Relaxed structures: Fm-3m La(100) on Fm-3m LiF(100)

5 cells of La(100) on 9 of LiF(100), with [031] along [011]; the film is strained by +1.3% and +1.3% in the plane and −3.0% along its normal. The learned potential PET-MAD placed the film on the substrate, for up to three pairs of terminations. DFT then relaxed up to 6 Å on each side of the interface, with the rest of the substrate held and the rest of the film rigid, and the same atoms of each slab alone.

The interface (F81La25Li81), relaxed in r2SCAN+rVV10:
187
Lattice="8.4139 0 0 0 8.4139 0 0 0 43.2" pbc="T T F"
F 1.407 1.402 7.151
F 4.212 1.402 7.151
F 7.016 1.402 7.151
Li 0.002 2.803 7.234
Li 2.806 2.803 7.234
Li 5.611 2.803 7.234
F 1.407 4.207 7.151
F 4.212 4.207 7.151
F 7.016 4.207 7.151
Li 0.002 5.607 7.234
Li 2.806 5.607 7.234
Li 5.611 5.607 7.234
F 1.407 7.011 7.151
F 4.212 7.011 7.151
F 7.016 7.011 7.151
Li 0.002 8.412 7.234
Li 2.806 8.412 7.234
Li 5.611 8.412 7.234
F 0.003 -0.001 9.178
F 2.807 -0.001 9.178
F 5.612 -0.001 9.178
Li 1.407 1.404 9.167
Li 4.211 1.404 9.167
Li 7.016 1.404 9.167
F 0.003 2.804 9.178
F 2.807 2.804 9.178
F 5.612 2.804 9.178
Li 1.407 4.209 9.167
Li 4.211 4.209 9.167
Li 7.016 4.209 9.167
F 0.003 5.609 9.178
F 2.807 5.609 9.178
F 5.612 5.609 9.178
Li 1.407 7.013 9.167
Li 4.211 7.013 9.167
Li 7.016 7.013 9.167
Li 0 0 11.167
Li 2.805 0 11.167
Li 5.609 0 11.167
F 1.402 1.402 11.167
F 4.207 1.402 11.167
F 7.012 1.402 11.167
Li 0 2.805 11.167
Li 2.805 2.805 11.167
Li 5.609 2.805 11.167
F 1.402 4.207 11.167
F 4.207 4.207 11.167
F 7.012 4.207 11.167
Li 0 5.609 11.167
Li 2.805 5.609 11.167
Li 5.609 5.609 11.167
F 1.402 7.012 11.167
F 4.207 7.012 11.167
F 7.012 7.012 11.167
F 0 0 13.15
F 2.805 0 13.15
F 5.609 0 13.15
Li 1.402 1.402 13.15
Li 4.207 1.402 13.15
Li 7.012 1.402 13.15
F 0 2.805 13.15
F 2.805 2.805 13.15
F 5.609 2.805 13.15
Li 1.402 4.207 13.15
Li 4.207 4.207 13.15
Li 7.012 4.207 13.15
F 0 5.609 13.15
F 2.805 5.609 13.15
F 5.609 5.609 13.15
Li 1.402 7.012 13.15
Li 4.207 7.012 13.15
Li 7.012 7.012 13.15
Li 0 0 15.133
Li 2.805 0 15.133
Li 5.609 0 15.133
F 1.402 1.402 15.133
F 4.207 1.402 15.133
F 7.012 1.402 15.133
Li 0 2.805 15.133
Li 2.805 2.805 15.133
Li 5.609 2.805 15.133
F 1.402 4.207 15.133
F 4.207 4.207 15.133
F 7.012 4.207 15.133
Li 0 5.609 15.133
Li 2.805 5.609 15.133
Li 5.609 5.609 15.133
F 1.402 7.012 15.133
F 4.207 7.012 15.133
F 7.012 7.012 15.133
F 0 0 17.116
F 2.805 0 17.116
F 5.609 0 17.116
Li 1.402 1.402 17.116
Li 4.207 1.402 17.116
Li 7.012 1.402 17.116
F 0 2.805 17.116
F 2.805 2.805 17.116
F 5.609 2.805 17.116
Li 1.402 4.207 17.116
Li 4.207 4.207 17.116
Li 7.012 4.207 17.116
F 0 5.609 17.116
F 2.805 5.609 17.116
F 5.609 5.609 17.116
Li 1.402 7.012 17.116
Li 4.207 7.012 17.116
Li 7.012 7.012 17.116
Li 0 0 19.098
Li 5.609 0.003 19.107
F 1.406 1.403 19.104
F 4.204 1.402 19.106
F 7.011 1.405 19.104
Li 0.003 2.805 19.107
Li 2.801 2.805 19.101
Li 5.609 2.801 19.101
F 1.402 4.21 19.106
F 4.207 4.207 19.1
F 7.011 4.204 19.106
Li 2.805 5.612 19.101
Li 5.613 5.609 19.101
Li 8.411 5.608 19.107
F 1.403 7.008 19.105
F 4.21 7.012 19.106
F 7.009 7.011 19.104
Li 2.806 8.411 19.107
F 0.002 0 21.05
F 5.588 0.009 21.106
Li 1.408 1.403 21.097
Li 4.195 1.39 21.101
Li 7.015 1.409 21.098
F 0.008 2.826 21.108
F 2.796 2.808 21.086
F 5.607 2.796 21.087
Li 1.389 4.218 21.1
Li 4.207 4.207 21.069
Li 7.023 4.191 21.1
F 2.808 5.617 21.087
F 5.617 5.606 21.088
F 8.404 5.586 21.108
Li 1.401 7.004 21.095
Li 4.222 7.024 21.1
Li 7.002 7.015 21.095
F 2.827 8.405 21.108
F 1.412 1.392 23.038
F 7.024 1.408 23.037
Li 2.795 2.843 23.026
Li 5.573 2.793 23.026
F 4.207 4.207 22.981
Li 2.84 5.617 23.028
Li 5.617 5.577 23.031
F 1.393 7.002 23.033
F 7.005 7.023 23.031
Li 0.004 8.408 22.963
Li 5.656 0.042 23.13
Li 0.043 2.756 23.141
Li 8.372 5.65 23.107
Li 2.764 8.373 23.114
F 4.16 1.42 23.213
F 6.992 4.16 23.228
F 1.416 4.254 23.217
F 4.252 6.996 23.221
La 3.498 1.621 26.218
La 6.774 3.567 26.214
La 1.583 4.924 26.222
La 4.854 6.821 26.225
La 8.359 0.029 26.477
La 5.879 0.896 28.735
La 0.851 2.551 28.716
La 4.172 4.225 28.718
La 7.511 5.905 28.732
La 2.49 7.583 28.718
La 8.378 0.025 31.267
La 3.33 1.708 31.267
La 6.696 3.391 31.267
La 1.647 5.074 31.267
La 5.013 6.756 31.267
La 5.857 0.861 33.972
La 0.808 2.543 33.972
La 4.174 4.226 33.972
La 7.539 5.909 33.972
La 2.491 7.592 33.972
La 8.38 0.016 36.303
La 3.332 1.699 36.303
La 6.698 3.381 36.303
La 1.649 5.064 36.303
La 5.015 6.747 36.303

The strained slab of Fm-3m La(100) alone (La25), relaxed in r2SCAN+rVV10:
25
Lattice="8.4139 0 0 0 8.4139 0 0 0 24" pbc="T T F"
La 3.364 1.673 6.991
La 6.732 3.357 6.989
La 1.679 5.039 6.99
La 5.049 6.725 6.992
La 0.001 8.405 6.992
La 5.891 0.842 9.442
La 0.844 2.518 9.445
La 4.205 4.199 9.436
La 7.566 5.883 9.441
La 2.522 7.558 9.444
La 3.362 1.676 12.01
La 6.728 3.358 12.01
La 1.68 5.041 12.01
La 5.045 6.724 12.01
La 8.411 8.407 12.01
La 5.889 0.828 14.715
La 0.841 2.511 14.715
La 4.206 4.194 14.715
La 7.572 5.877 14.715
La 2.523 7.559 14.715
La 3.365 1.666 17.046
La 6.73 3.349 17.046
La 1.682 5.032 17.046
La 5.047 6.715 17.046
La 8.413 8.397 17.046
